Relaxed structures from a DFT study of Ta(NtBu)(NEt2)3 adsorbed on Ru(0001), with a full layer of H in fcc hollows

They can include metastable forms and reference structures, such as a clean host or a free molecule. Learned potentials proposed many of the starting structures, and made any amorphous part.

A slab (C16H64N4Ru100Ta), relaxed in rev-vdW-DF2 with the first 50 atoms held:
185
Lattice="13.5565 0 0 -6.7782 11.7403 0 0 0 31.1643" pbc="T T F"
Ru 0 1.565 5.027
Ru 2.711 1.565 5.027
Ru 5.423 1.565 5.027
Ru 8.134 1.565 5.027
Ru 10.845 1.565 5.027
Ru -1.356 3.914 5.027
Ru 1.356 3.914 5.027
Ru 4.066 3.914 5.027
Ru 6.778 3.914 5.027
Ru 9.49 3.914 5.027
Ru -2.711 6.262 5.027
Ru 0 6.262 5.027
Ru 2.711 6.262 5.027
Ru 5.423 6.262 5.027
Ru 8.134 6.262 5.027
Ru -4.066 8.609 5.027
Ru -1.356 8.609 5.027
Ru 1.356 8.609 5.027
Ru 4.066 8.609 5.027
Ru 6.778 8.609 5.027
Ru -5.423 10.958 5.027
Ru -2.711 10.958 5.027
Ru 0 10.958 5.027
Ru 2.711 10.958 5.027
Ru 5.423 10.958 5.027
Ru 1.356 0.783 7.164
Ru 4.066 0.783 7.164
Ru 6.778 0.783 7.164
Ru 9.49 0.783 7.164
Ru 12.2 0.783 7.164
Ru 0 3.131 7.164
Ru 2.711 3.131 7.164
Ru 5.423 3.131 7.164
Ru 8.134 3.131 7.164
Ru 10.845 3.131 7.164
Ru -1.356 5.479 7.164
Ru 1.356 5.479 7.164
Ru 4.066 5.479 7.164
Ru 6.778 5.479 7.164
Ru 9.49 5.479 7.164
Ru -2.711 7.827 7.164
Ru 0 7.827 7.164
Ru 2.711 7.827 7.164
Ru 5.423 7.827 7.164
Ru 8.134 7.827 7.164
Ru -4.066 10.175 7.164
Ru -1.356 10.175 7.164
Ru 1.356 10.175 7.164
Ru 4.066 10.175 7.164
Ru 6.778 10.175 7.164
Ru 0.002 1.564 9.283
Ru 2.714 1.564 9.281
Ru 5.425 1.564 9.284
Ru 8.136 1.564 9.283
Ru 10.848 1.564 9.283
Ru -1.353 3.912 9.283
Ru 1.358 3.913 9.285
Ru 4.07 3.912 9.284
Ru 6.781 3.912 9.284
Ru 9.492 3.912 9.282
Ru -2.708 6.261 9.281
Ru 0.003 6.26 9.283
Ru 2.714 6.26 9.286
Ru 5.425 6.261 9.282
Ru 8.136 6.261 9.284
Ru -4.065 8.608 9.284
Ru -1.353 8.609 9.282
Ru 1.359 8.609 9.284
Ru 4.07 8.608 9.283
Ru 6.78 8.608 9.283
Ru -5.42 10.956 9.284
Ru -2.708 10.956 9.285
Ru 0.003 10.956 9.285
Ru 2.714 10.956 9.285
Ru 5.425 10.957 9.285
Ru 1.358 0.784 11.4
Ru 4.068 0.783 11.406
Ru 6.78 0.783 11.406
Ru 9.49 0.784 11.407
Ru 12.201 0.783 11.406
Ru 0 3.132 11.408
Ru 2.712 3.129 11.403
Ru 5.424 3.131 11.406
Ru 8.135 3.13 11.404
Ru 10.846 3.131 11.403
Ru -1.356 5.478 11.403
Ru 1.356 5.478 11.409
Ru 4.07 5.48 11.406
Ru 6.779 5.478 11.407
Ru 9.49 5.479 11.399
Ru -2.71 7.827 11.403
Ru -0.001 7.828 11.404
Ru 2.714 7.828 11.405
Ru 5.423 7.827 11.407
Ru 8.135 7.827 11.407
Ru -4.066 10.174 11.406
Ru -1.355 10.174 11.407
Ru 1.356 10.175 11.407
Ru 4.068 10.175 11.407
Ru 6.779 10.173 11.406
H 5.42 0.002 12.449
H 4.066 2.347 12.45
H 9.493 2.346 12.45
H -1.354 2.363 12.445
H 1.351 2.361 12.447
H -2.706 4.697 12.442
H -0.019 4.684 12.444
H 2.723 4.69 12.435
H 8.129 4.699 12.442
H -1.347 7.043 12.447
H 9.484 7.046 12.442
H 1.354 7.065 12.434
H -4.061 11.739 12.445
H 4.057 11.737 12.446
H 6.779 11.734 12.434
H 8.135 0.002 12.451
H 6.779 2.35 12.451
H 5.423 4.697 12.452
H 4.062 7.042 12.454
H 6.779 7.043 12.45
H -5.423 9.394 12.453
H -2.713 9.392 12.451
H -0.001 9.391 12.451
H 2.712 9.393 12.452
H 5.423 9.396 12.453
H 1.367 5.497 14.21
H 12.308 0.931 14.352
H 9.66 4.088 14.48
H -2.634 6.338 14.512
H 1.5 1.267 14.599
H -6.115 11.443 14.727
H 2.859 3.159 14.846
H 3.498 4.816 14.782
H -0.172 5.963 14.937
H 1.346 7.897 14.862
H 11.082 1.904 15.169
C 0.891 5.804 15.171
H 3.694 11.251 15.243
C 1.254 0.443 15.287
C 11.87 1.158 15.347
H 8.298 4.883 15.314
H -3.996 7.094 15.38
C 3.283 3.972 15.455
C 9.249 4.346 15.466
C -3.057 6.532 15.509
C 1.525 7.122 15.623
H -4.587 11.696 15.596
H 2.615 7.039 15.756
H 4.242 3.63 15.873
C 4.48 11.621 15.92
H 9.041 3.411 16.009
H 5.222 10.816 16.031
N 0.97 4.713 16.134
H -2.347 7.162 16.069
N -0.682 1.786 16.202
C 10.253 5.208 16.252
N -2.06 4.488 16.363
C 0.496 0.965 16.506
C 2.325 4.373 16.578
H 1.085 7.464 16.573
H 10.805 0.071 16.906
Ta -0.571 3.651 16.894
H 1.189 1.573 17.121
H 2.762 5.219 17.146
H 0.208 0.113 17.154
H 2.251 3.547 17.309
H 8.715 6.011 17.584
C 9.688 5.498 17.654
H 9.55 4.558 18.209
H -3.179 6.14 18.223
H -0.748 6.285 18.207
N -0.463 3.616 18.922
H 0.862 6.053 18.933
H -0.151 1.54 19.026
H 10.927 1.886 19.188
C -0.216 6.084 19.151
C -0.557 2.35 19.652
C -0.682 4.778 19.782
H -0.411 6.926 19.831
C 11.576 1.972 20.074
H -1.752 4.872 20.059
H 0.092 2.405 20.55
H 11.574 1.005 20.601
H 11.138 2.722 20.747
H -0.131 4.618 20.731

A slab (C16H64N4Ru100Ta), relaxed in vdW-DF2 with the first 50 atoms held:
185
Lattice="13.9732 0 0 -6.9866 12.1011 0 0 0 32.1222" pbc="T T F"
Ru 0 1.613 5.181
Ru 2.795 1.613 5.181
Ru 5.589 1.613 5.181
Ru 8.384 1.613 5.181
Ru 11.178 1.613 5.181
Ru -1.398 4.034 5.181
Ru 1.398 4.034 5.181
Ru 4.191 4.034 5.181
Ru 6.986 4.034 5.181
Ru 9.782 4.034 5.181
Ru -2.795 6.455 5.181
Ru 0 6.455 5.181
Ru 2.795 6.455 5.181
Ru 5.589 6.455 5.181
Ru 8.384 6.455 5.181
Ru -4.191 8.874 5.181
Ru -1.398 8.874 5.181
Ru 1.398 8.874 5.181
Ru 4.191 8.874 5.181
Ru 6.986 8.874 5.181
Ru -5.589 11.295 5.181
Ru -2.795 11.295 5.181
Ru 0 11.295 5.181
Ru 2.795 11.295 5.181
Ru 5.589 11.295 5.181
Ru 1.398 0.807 7.384
Ru 4.191 0.807 7.384
Ru 6.986 0.807 7.384
Ru 9.782 0.807 7.384
Ru 12.575 0.807 7.384
Ru 0 3.227 7.384
Ru 2.795 3.227 7.384
Ru 5.589 3.227 7.384
Ru 8.384 3.227 7.384
Ru 11.178 3.227 7.384
Ru -1.398 5.647 7.384
Ru 1.398 5.647 7.384
Ru 4.191 5.647 7.384
Ru 6.986 5.647 7.384
Ru 9.782 5.647 7.384
Ru -2.795 8.068 7.384
Ru 0 8.068 7.384
Ru 2.795 8.068 7.384
Ru 5.589 8.068 7.384
Ru 8.384 8.068 7.384
Ru -4.191 10.487 7.384
Ru -1.398 10.487 7.384
Ru 1.398 10.487 7.384
Ru 4.191 10.487 7.384
Ru 6.986 10.487 7.384
Ru 0.002 1.612 9.568
Ru 2.798 1.612 9.567
Ru 5.592 1.612 9.57
Ru 8.386 1.612 9.569
Ru 11.181 1.612 9.568
Ru -1.395 4.032 9.568
Ru 1.4 4.032 9.569
Ru 4.195 4.032 9.569
Ru 6.989 4.032 9.57
Ru 9.784 4.032 9.567
Ru -2.792 6.453 9.567
Ru 0.003 6.453 9.568
Ru 2.797 6.453 9.571
Ru 5.592 6.453 9.569
Ru 8.386 6.453 9.569
Ru -4.19 8.873 9.57
Ru -1.395 8.873 9.569
Ru 1.4 8.873 9.57
Ru 4.195 8.873 9.569
Ru 6.989 8.872 9.568
Ru -5.586 11.292 9.569
Ru -2.792 11.293 9.571
Ru 0.003 11.293 9.571
Ru 2.797 11.292 9.57
Ru 5.591 11.293 9.57
Ru 1.399 0.809 11.748
Ru 9.78 5.649 11.748
Ru 4.191 0.808 11.758
Ru 6.987 0.807 11.758
Ru 9.781 0.808 11.758
Ru 12.574 0.808 11.755
Ru -0.001 3.227 11.759
Ru 2.794 3.225 11.754
Ru 5.589 3.227 11.758
Ru 8.383 3.226 11.754
Ru 11.18 3.226 11.753
Ru -1.398 5.647 11.753
Ru 1.397 5.647 11.754
Ru 4.194 5.649 11.757
Ru 6.987 5.647 11.758
Ru -2.794 8.068 11.755
Ru -0.002 8.068 11.757
Ru 2.796 8.068 11.758
Ru 5.589 8.068 11.758
Ru 8.384 8.068 11.758
Ru -4.192 10.487 11.757
Ru -1.397 10.487 11.758
Ru 1.397 10.488 11.758
Ru 4.192 10.488 11.759
Ru 6.986 10.485 11.756
H 2.798 -0.001 12.774
H 5.586 0.002 12.779
H 8.384 0.003 12.781
H -1.397 2.429 12.778
H 1.392 2.43 12.778
H 4.189 2.42 12.781
H 6.985 2.422 12.781
H 9.782 2.418 12.777
H -2.793 4.841 12.767
H -0.014 4.833 12.771
H 2.801 4.838 12.767
H 5.587 4.842 12.782
H 8.38 4.844 12.774
H -1.395 7.259 12.779
H 1.395 7.274 12.772
H 4.187 7.259 12.784
H 6.987 7.26 12.78
H 9.777 7.263 12.775
H -5.592 9.684 12.782
H -2.798 9.681 12.781
H -0.002 9.68 12.781
H 2.794 9.681 12.783
H 5.589 9.685 12.783
H 4.183 12.099 12.777
H 6.984 12.096 12.76
H 1.443 5.579 14.808
H 12.694 0.822 14.888
H 10.096 3.964 14.93
H -2.644 6.262 14.994
H 1.522 1.225 15.061
H -6.282 11.761 15.161
H 3.511 4.786 15.316
H 2.895 3.133 15.427
H -0.186 5.872 15.385
H 1.136 7.951 15.477
C 1.292 0.387 15.723
H 11.492 1.803 15.707
H 8.689 4.748 15.67
C 0.853 5.813 15.706
H 9.919 7 15.772
H 3.879 11.516 15.816
C 12.274 1.062 15.874
C 9.632 4.231 15.88
C 3.306 3.965 16.006
C -3.119 6.46 15.956
H -4.755 12.007 16.01
C 1.299 7.19 16.246
H 9.409 3.309 16.424
H 4.26 3.65 16.438
H -2.456 7.104 16.54
H 2.36 7.207 16.508
C 4.666 11.887 16.478
H 5.401 11.087 16.596
N -0.663 1.703 16.72
N 0.954 4.699 16.677
C 10.587 5.13 16.711
N -2.126 4.426 16.902
C 0.546 0.875 16.98
C 2.334 4.388 17.129
H 0.72 7.464 17.132
Ta -0.607 3.6 17.431
H 4.226 12.098 17.457
H 0.28 0.012 17.606
H 1.241 1.474 17.584
H 2.756 5.249 17.667
H 2.273 3.582 17.87
H 8.97 5.926 17.961
C 9.938 5.433 18.09
H 9.784 4.504 18.646
H -3.391 6.088 18.682
H -0.922 6.279 18.874
N -0.497 3.565 19.494
H 0.165 1.563 19.604
H 0.622 6.112 19.722
H 11.64 1.461 19.804
C -0.463 6.064 19.842
C -0.361 2.286 20.232
C -0.893 4.69 20.378
H -1.981 4.692 20.543
H -0.77 6.848 20.538
C 12.267 1.666 20.675
H 0.272 2.452 21.116
H 12.44 0.726 21.207
H 11.719 2.335 21.342
H -0.428 4.535 21.362

A slab (C16H64N4Ru100Ta), relaxed in rev-vdW-DF2 with the first 50 atoms held:
185
Lattice="13.5565 0 0 -6.7782 11.7403 0 0 0 31.1643" pbc="T T F"
Ru 0 1.565 5.027
Ru 2.711 1.565 5.027
Ru 5.423 1.565 5.027
Ru 8.134 1.565 5.027
Ru 10.845 1.565 5.027
Ru -1.356 3.914 5.027
Ru 1.356 3.914 5.027
Ru 4.066 3.914 5.027
Ru 6.778 3.914 5.027
Ru 9.49 3.914 5.027
Ru -2.711 6.262 5.027
Ru 0 6.262 5.027
Ru 2.711 6.262 5.027
Ru 5.423 6.262 5.027
Ru 8.134 6.262 5.027
Ru -4.066 8.609 5.027
Ru -1.356 8.609 5.027
Ru 1.356 8.609 5.027
Ru 4.066 8.609 5.027
Ru 6.778 8.609 5.027
Ru -5.423 10.958 5.027
Ru -2.711 10.958 5.027
Ru 0 10.958 5.027
Ru 2.711 10.958 5.027
Ru 5.423 10.958 5.027
Ru 1.356 0.783 7.164
Ru 4.066 0.783 7.164
Ru 6.778 0.783 7.164
Ru 9.49 0.783 7.164
Ru 12.2 0.783 7.164
Ru 0 3.131 7.164
Ru 2.711 3.131 7.164
Ru 5.423 3.131 7.164
Ru 8.134 3.131 7.164
Ru 10.845 3.131 7.164
Ru -1.356 5.479 7.164
Ru 1.356 5.479 7.164
Ru 4.066 5.479 7.164
Ru 6.778 5.479 7.164
Ru 9.49 5.479 7.164
Ru -2.711 7.827 7.164
Ru 0 7.827 7.164
Ru 2.711 7.827 7.164
Ru 5.423 7.827 7.164
Ru 8.134 7.827 7.164
Ru -4.066 10.175 7.164
Ru -1.356 10.175 7.164
Ru 1.356 10.175 7.164
Ru 4.066 10.175 7.164
Ru 6.778 10.175 7.164
Ru 0.002 1.565 9.279
Ru 2.711 1.564 9.284
Ru 5.423 1.564 9.284
Ru 8.139 1.563 9.286
Ru 10.85 1.563 9.289
Ru -1.354 3.912 9.285
Ru 1.359 3.914 9.284
Ru 4.07 3.912 9.284
Ru 6.782 3.913 9.286
Ru 9.494 3.911 9.286
Ru -2.708 6.259 9.284
Ru 0.003 6.26 9.286
Ru 2.714 6.261 9.286
Ru 5.425 6.261 9.287
Ru 8.136 6.261 9.287
Ru -4.064 8.607 9.285
Ru -1.353 8.607 9.283
Ru 1.359 8.608 9.287
Ru 4.069 8.607 9.286
Ru 6.779 8.61 9.288
Ru -5.418 10.955 9.277
Ru -2.708 10.956 9.28
Ru 0.004 10.955 9.281
Ru 2.714 10.957 9.286
Ru 5.423 10.955 9.278
Ru 1.331 0.77 11.377
Ru 4.063 0.785 11.413
Ru 6.788 0.783 11.398
Ru 9.491 0.786 11.411
Ru 12.226 0.767 11.38
Ru 0.001 3.111 11.404
Ru 2.709 3.133 11.402
Ru 5.428 3.134 11.403
Ru 8.139 3.131 11.407
Ru 10.844 3.129 11.41
Ru -1.354 5.477 11.409
Ru 1.357 5.478 11.407
Ru 4.067 5.481 11.409
Ru 6.78 5.479 11.409
Ru 9.493 5.478 11.409
Ru -2.708 7.823 11.406
Ru 0.001 7.827 11.411
Ru 2.713 7.826 11.408
Ru 5.426 7.824 11.41
Ru 8.132 7.823 11.404
Ru -4.085 10.185 11.407
Ru -1.352 10.165 11.399
Ru 1.357 10.174 11.408
Ru 4.087 10.185 11.409
Ru 6.777 10.202 11.376
H 5.4 -0.001 12.413
H -1.341 2.332 12.443
H 1.341 2.337 12.446
H 4.069 2.33 12.438
H 6.784 2.348 12.445
H -0.001 4.69 12.443
H -4.06 7.047 12.448
H -5.427 9.419 12.439
H -2.714 9.393 12.435
H 2.717 9.398 12.443
H 5.431 9.414 12.448
H 4.09 11.735 12.45
H 2.707 -0.001 12.46
H 9.494 2.348 12.46
H -2.708 4.694 12.455
H 2.707 4.696 12.45
H 5.42 4.693 12.455
H 8.137 4.696 12.454
H -1.355 7.045 12.456
H 1.351 7.045 12.453
H 4.069 7.046 12.456
H 6.777 7.047 12.456
H -0.002 9.394 12.457
H 1.358 11.737 12.454
H 0.035 0.627 14.128
H 4.228 0.907 14.129
H 6.509 0.507 14.379
H 3.105 3.159 14.419
H 8.248 7.829 14.451
H -4.097 9.948 14.534
H -5.864 10.921 14.549
H 5.618 2.697 14.56
H -1.271 10.835 14.735
H 5.332 10.465 14.836
H 0.625 3.261 14.92
H -0.958 2.462 14.966
H -2.991 8.674 14.968
C -6.481 11.723 14.989
C 5.809 0.082 15.119
N 4.572 0.946 15.117
C 3.683 3.279 15.347
C -3.891 9.202 15.335
C 4.914 2.39 15.353
H 3.99 4.333 15.407
C 8.489 8.239 15.442
C -0.158 2.882 15.593
C 5.81 11.113 15.586
H 7.595 8.746 15.835
H 11.854 0.141 15.87
N 1.123 0.747 15.942
H -0.584 3.735 16.143
H 8.725 7.39 16.102
H 3.028 3.068 16.206
H 5.43 2.45 16.32
Ta 2.946 0.128 16.417
H 0.551 10.996 16.369
H 6.043 10.509 16.478
C -0.294 11.692 16.473
C 0.404 1.862 16.583
N -3.576 9.926 16.581
H -2.171 7.45 16.669
H 6.89 0.909 16.831
H -1.117 8.807 17.131
H -0.414 1.461 17.211
H -0.975 11.296 17.24
H 1.105 2.358 17.269
C -1.979 8.201 17.448
C -3.2 9.081 17.717
N 3.319 0.804 18.016
H -4.056 8.443 18.006
H -1.701 7.663 18.366
H 4.388 3.222 18.569
H -3.001 9.749 18.567
H 2.622 3.307 18.802
C 3.558 2.91 19.22
H 5.672 1.148 19.308
C 3.502 1.376 19.327
H 1.37 1.316 19.781
C 4.817 0.856 19.933
H -1.978 11.498 20.005
C 2.315 0.957 20.213
H 3.71 3.36 20.213
H -4.514 11.601 20.288
H 4.967 1.268 20.943
H 2.421 1.374 21.226

A slab (C16H64N4Ru100Ta), relaxed in vdW-DF2 with the first 50 atoms held:
185
Lattice="13.9732 0 0 -6.9866 12.1011 0 0 0 32.1222" pbc="T T F"
Ru 0 1.613 5.181
Ru 2.795 1.613 5.181
Ru 5.589 1.613 5.181
Ru 8.384 1.613 5.181
Ru 11.178 1.613 5.181
Ru -1.398 4.034 5.181
Ru 1.398 4.034 5.181
Ru 4.191 4.034 5.181
Ru 6.986 4.034 5.181
Ru 9.782 4.034 5.181
Ru -2.795 6.455 5.181
Ru 0 6.455 5.181
Ru 2.795 6.455 5.181
Ru 5.589 6.455 5.181
Ru 8.384 6.455 5.181
Ru -4.191 8.874 5.181
Ru -1.398 8.874 5.181
Ru 1.398 8.874 5.181
Ru 4.191 8.874 5.181
Ru 6.986 8.874 5.181
Ru -5.589 11.295 5.181
Ru -2.795 11.295 5.181
Ru 0 11.295 5.181
Ru 2.795 11.295 5.181
Ru 5.589 11.295 5.181
Ru 1.398 0.807 7.384
Ru 4.191 0.807 7.384
Ru 6.986 0.807 7.384
Ru 9.782 0.807 7.384
Ru 12.575 0.807 7.384
Ru 0 3.227 7.384
Ru 2.795 3.227 7.384
Ru 5.589 3.227 7.384
Ru 8.384 3.227 7.384
Ru 11.178 3.227 7.384
Ru -1.398 5.647 7.384
Ru 1.398 5.647 7.384
Ru 4.191 5.647 7.384
Ru 6.986 5.647 7.384
Ru 9.782 5.647 7.384
Ru -2.795 8.068 7.384
Ru 0 8.068 7.384
Ru 2.795 8.068 7.384
Ru 5.589 8.068 7.384
Ru 8.384 8.068 7.384
Ru -4.191 10.487 7.384
Ru -1.398 10.487 7.384
Ru 1.398 10.487 7.384
Ru 4.191 10.487 7.384
Ru 6.986 10.487 7.384
Ru 0.001 1.614 9.563
Ru 2.795 1.612 9.568
Ru 5.59 1.612 9.569
Ru 8.39 1.612 9.572
Ru 11.183 1.611 9.575
Ru -1.397 4.032 9.57
Ru 1.4 4.035 9.569
Ru 4.195 4.033 9.569
Ru 6.99 4.033 9.572
Ru 9.786 4.031 9.572
Ru -2.792 6.452 9.57
Ru 0.002 6.452 9.572
Ru 2.797 6.454 9.572
Ru 5.592 6.454 9.573
Ru 8.386 6.453 9.572
Ru -4.19 8.871 9.57
Ru -1.395 8.872 9.569
Ru 1.401 8.873 9.573
Ru 4.194 8.872 9.572
Ru 6.987 8.874 9.573
Ru -5.584 11.292 9.56
Ru -2.792 11.293 9.564
Ru 0.003 11.292 9.567
Ru 2.797 11.294 9.572
Ru 5.588 11.292 9.561
Ru 1.364 0.789 11.722
Ru 6.996 0.807 11.747
Ru 12.61 0.786 11.727
Ru 2.793 3.231 11.749
Ru 6.984 10.525 11.721
Ru 4.187 0.809 11.761
Ru 9.778 0.81 11.763
Ru -0.001 3.206 11.756
Ru 5.592 3.231 11.753
Ru 8.389 3.226 11.759
Ru 11.175 3.229 11.762
Ru -1.397 5.646 11.76
Ru 1.397 5.647 11.759
Ru 4.191 5.65 11.76
Ru 6.987 5.649 11.76
Ru 9.784 5.647 11.76
Ru -2.792 8.064 11.757
Ru -0.001 8.069 11.762
Ru 2.795 8.067 11.759
Ru 5.591 8.063 11.762
Ru 8.381 8.062 11.755
Ru -4.213 10.5 11.755
Ru -1.395 10.479 11.751
Ru 1.397 10.488 11.76
Ru 4.213 10.5 11.76
H 2.786 0.001 12.793
H -1.385 2.401 12.771
H 1.379 2.405 12.773
H 4.192 2.401 12.773
H 6.985 2.422 12.779
H 9.785 2.42 12.792
H -2.792 4.84 12.789
H -0.002 4.832 12.775
H 2.789 4.841 12.781
H 5.585 4.836 12.787
H 8.385 4.841 12.783
H -4.187 7.266 12.78
H -1.398 7.263 12.788
H 1.39 7.262 12.784
H 4.192 7.264 12.788
H 6.987 7.267 12.792
H -5.597 9.708 12.768
H -2.802 9.683 12.765
H -0.006 9.683 12.79
H 2.801 9.689 12.773
H 5.599 9.704 12.777
H -1.421 12.099 12.75
H 1.395 12.099 12.791
H 4.216 12.1 12.779
H -0.033 0.443 14.629
H 4.211 1.031 14.649
H 6.517 0.796 14.858
H 2.947 3.242 14.869
H 8.736 7.99 14.962
H -4.2 10.203 14.998
H -6.028 11.172 15.02
H 5.486 2.93 15.063
H 5.624 10.527 15.323
H -1.337 11.425 15.272
H -1.096 2.276 15.427
H 0.439 3.141 15.384
H -2.993 9.031 15.424
C -6.698 11.913 15.463
C 5.88 0.334 15.615
N 4.551 1.105 15.623
C 4.792 2.599 15.841
C 3.503 3.421 15.791
H 3.756 4.484 15.817
C -3.917 9.493 15.788
C 8.951 8.432 15.936
C -0.325 2.733 16.049
C 6.059 11.191 16.074
H 8.032 8.875 16.326
N 1.076 0.64 16.429
H 5.282 11.892 16.384
H 2.856 3.208 16.645
H -0.787 3.563 16.591
H 9.259 7.627 16.606
H 5.277 2.706 16.81
Ta 2.952 0.124 16.942
H 6.354 10.593 16.941
H 0.508 11.783 16.856
C 6.6 0.3 16.965
N -3.628 10.271 17.036
C 0.282 1.74 17.059
H -1.883 7.991 17.097
H 6.925 1.292 17.284
H -1.022 9.457 17.581
H -0.516 1.306 17.674
H 0.947 2.274 17.739
H -1.006 11.971 17.754
C -1.789 8.741 17.884
C -3.126 9.454 18.173
H -3.882 8.71 18.452
N 3.289 0.801 18.572
H -1.445 8.233 18.788
H -3.007 10.126 19.023
H 4.614 3.089 19.198
H 2.872 3.408 19.22
C 3.689 2.917 19.753
C 3.415 1.396 19.897
H 5.528 0.86 20.101
H 1.257 1.644 20.162
C 4.594 0.724 20.652
C 2.093 1.168 20.678
H 3.787 3.383 20.737
H 1.882 0.1 20.759
H -2.573 11.754 20.765
H 4.712 1.161 21.647
H 2.165 1.587 21.685
